Relaxed point defects in Cu2HgGeTe3S (Cm)

Each is one defect in a periodic cell, named by the atoms that it adds and removes. Nearby atoms may have rearranged, and its site needn't be the most stable one. Unless it was free, the lattice is the bulk crystal's, which may come from another functional.

Ni in place of one Cu atom (Cu11Ge6Hg6NiS6Te18, charge +1, atomic moments summing to 1.7 μB), loosely relaxed in r2SCAN+rVV10:
48
Lattice="4.1272 8.4946 -5.7671 4.3255 8.4946 5.7556 8.4527 -8.4946 -0.0115" pbc="T T T"
S 12.485 -0.001 -4.556
S 8.296 4.22 -4.538
Ge 10.703 0.01 -3.076
Ge 6.515 4.257 -3.096
Hg 10.519 4.28 -3.058
Hg 6.303 8.5 -3.066
Te 6.291 -2.233 -1.417
Te 10.558 -1.987 -1.413
Te 2.087 2.047 -1.408
Te 10.53 2.018 -1.408
Te 6.315 2.256 -1.429
Te 14.734 6.237 -1.435
Te 6.307 6.252 -1.408
Te 10.555 6.526 -1.423
Te 10.586 10.517 -1.421
Te 6.346 10.749 -1.418
Ni 8.459 -6.64 0.008
Cu 4.178 -2.369 0.007
Cu 8.415 -1.922 -0.039
Cu 8.41 1.869 0.009
Cu 4.207 2.33 -0.003
Cu 12.666 2.329 -0.024
Cu 4.191 6.122 0.02
Cu 12.637 6.132 0.015
Cu 8.423 6.581 -0.008
Cu 8.46 10.393 -0.001
Cu 12.704 10.819 -0.016
Cu 8.42 15.106 -0.046
Te 8.7 -4.293 1.036
Te 4.492 -0.016 1.076
Te 8.719 4.226 1.086
Te 4.475 8.482 1.078
Te 12.938 8.478 1.078
Te 8.735 12.759 1.07
S 8.396 -0.043 1.229
S 4.167 4.214 1.233
S 12.635 4.217 1.217
S 8.392 8.482 1.221
Ge 6.602 0.026 2.661
Hg 10.625 0.01 2.694
Ge 2.38 4.234 2.661
Hg 6.407 4.271 2.694
Ge 10.853 4.278 2.653
Ge 6.587 8.5 2.651
Hg 10.626 8.506 2.68
Hg 6.432 12.78 2.683
Te 6.427 6.508 4.326
Te 10.71 2.276 4.36

Ni in place of one Cu atom (Cu11Ge6Hg6NiS6Te18, atomic moments summing to 0.9 μB), relaxed in r2SCAN+rVV10:
48
Lattice="4.1272 8.4946 -5.7671 4.3255 8.4946 5.7556 8.4527 -8.4946 -0.0115" pbc="T T T"
S 12.479 0.003 -4.626
S 8.299 4.213 -4.543
Ge 10.739 0.014 -3.095
Ge 6.508 4.253 -3.109
Hg 10.521 4.269 -3.051
Hg 6.243 8.507 -3.092
Te 6.295 -2.24 -1.414
Te 10.558 -1.982 -1.415
Te 2.027 2.028 -1.398
Te 10.533 2.009 -1.405
Te 6.294 2.266 -1.423
Te 14.74 6.242 -1.44
Te 6.298 6.254 -1.423
Te 10.556 6.53 -1.427
Te 10.6 10.514 -1.427
Te 6.351 10.748 -1.425
Cu 4.179 -2.363 0.017
Cu 8.417 -1.919 -0.024
Cu 8.391 1.878 -0.004
Cu 4.162 2.332 -0.009
Cu 12.671 2.328 -0.024
Cu 4.188 6.131 0.027
Cu 12.641 6.132 0.005
Cu 8.42 6.55 -0.029
Cu 8.47 10.373 -0.017
Cu 12.73 10.811 -0.026
Cu 8.406 15.064 -0.03
Ni 8.474 -6.579 0.083
Te 8.681 -4.256 1.071
Te 4.479 -0.007 1.088
Te 8.73 4.214 1.089
Te 4.499 8.487 1.092
Te 12.944 8.477 1.089
Te 8.725 12.728 1.062
S 8.394 -0.03 1.218
S 4.168 4.216 1.238
S 12.641 4.22 1.217
S 8.414 8.454 1.192
Ge 6.603 0.021 2.656
Hg 10.617 0.027 2.688
Ge 2.372 4.242 2.662
Hg 6.412 4.293 2.703
Ge 10.863 4.258 2.663
Ge 6.627 8.526 2.654
Hg 10.616 8.505 2.677
Hg 6.442 12.761 2.701
Te 6.424 6.534 4.34
Te 10.762 2.258 4.381

Ni in place of one Cu atom (Cu11Ge6Hg6NiS6Te18, charge +2, atomic moments summing to 0.9 μB), loosely relaxed in r2SCAN+rVV10:
48
Lattice="4.1272 8.4946 -5.7671 4.3255 8.4946 5.7556 8.4527 -8.4946 -0.0115" pbc="T T T"
S 12.48 0.007 -4.553
S 8.292 4.219 -4.541
Ge 10.702 0.019 -3.072
Ge 6.518 4.26 -3.093
Hg 10.514 4.278 -3.061
Hg 6.295 8.498 -3.066
Te 6.296 -2.229 -1.415
Te 10.555 -1.991 -1.418
Te 10.533 2.023 -1.401
Te 2.092 2.054 -1.404
Te 6.314 2.255 -1.431
Te 14.741 6.241 -1.433
Te 6.311 6.251 -1.403
Te 10.557 6.525 -1.428
Te 10.591 10.52 -1.417
Te 6.349 10.747 -1.42
Ni 8.46 -6.648 -0.007
Cu 4.184 -2.37 0.006
Cu 8.417 -1.93 -0.029
Cu 8.411 1.866 0.008
Cu 4.21 2.328 0.005
Cu 12.672 2.326 -0.018
Cu 4.193 6.118 0.016
Cu 12.645 6.13 0.009
Cu 8.429 6.578 -0.002
Cu 8.468 10.391 -0.003
Cu 12.711 10.817 -0.011
Cu 8.427 15.114 -0.037
Te 8.69 -4.307 1.04
Te 4.485 -0.017 1.084
Te 8.712 4.223 1.087
Te 4.469 8.479 1.081
Te 12.927 8.476 1.08
Te 8.729 12.761 1.071
S 8.391 -0.047 1.226
S 4.164 4.213 1.229
S 12.633 4.216 1.212
S 8.39 8.481 1.22
Ge 6.605 0.032 2.665
Hg 10.617 0.01 2.683
Ge 2.383 4.238 2.663
Hg 6.403 4.273 2.685
Ge 10.856 4.281 2.653
Ge 6.591 8.509 2.654
Hg 10.62 8.511 2.675
Hg 6.428 12.782 2.673
Te 6.429 6.506 4.321
Te 10.712 2.272 4.353

One Te vacancy (Cu12Ge6Hg6S6Te17), relaxed in r2SCAN+rVV10:
47
Lattice="4.1272 8.4946 -5.7671 4.3255 8.4946 5.7556 12.5798 0 -5.7787" pbc="T T T"
S 16.595 8.496 -10.346
Ge 14.809 8.73 -8.859
Te 14.636 6.642 -7.177
Te 10.448 6.273 -7.142
Hg 14.762 10.84 -7.015
Cu 16.708 14.663 -5.858
Cu 12.571 1.992 -5.695
Cu 8.322 6.129 -5.695
Cu 12.556 6.513 -5.682
Cu 12.452 10.475 -5.546
Cu 17.004 10.945 -5.54
Te 12.848 12.806 -4.654
Te 8.59 8.511 -4.646
S 12.489 8.485 -4.499
S 16.754 12.862 -4.468
Te 12.651 4.245 -4.444
S 8.331 4.252 -4.447
Ge 6.531 4.26 -3.138
Hg 6.198 8.452 -3.118
Hg 10.441 12.724 -3.07
Ge 14.952 12.773 -3.054
Hg 2.143 4.349 -2.967
Ge 10.69 8.406 -3.041
Hg 14.704 8.513 -3.009
Te 10.55 6.257 -1.602
Te 6.291 10.741 -1.469
Te 2.111 2.054 -1.369
Te 6.416 2.244 -1.448
Te 6.335 6.238 -1.417
Te 14.792 6.221 -1.428
Te 10.548 10.476 -1.427
Te 14.781 10.778 -1.384
Te 10.594 15.015 -1.443
Cu 8.521 6.643 -0.102
Cu 4.269 2.354 -0.014
Cu 4.169 6.182 -0.041
Cu 8.396 10.397 -0.039
Cu 12.621 10.889 0.029
Cu 8.457 15.081 -0.033
Te 12.904 8.496 1.024
Te 4.442 8.528 1.111
Te 8.695 12.743 1.088
S 4.141 4.279 1.202
S 8.381 8.502 1.199
Ge 2.309 4.257 2.6
Hg 10.619 8.466 2.651
Ge 6.599 8.556 2.667
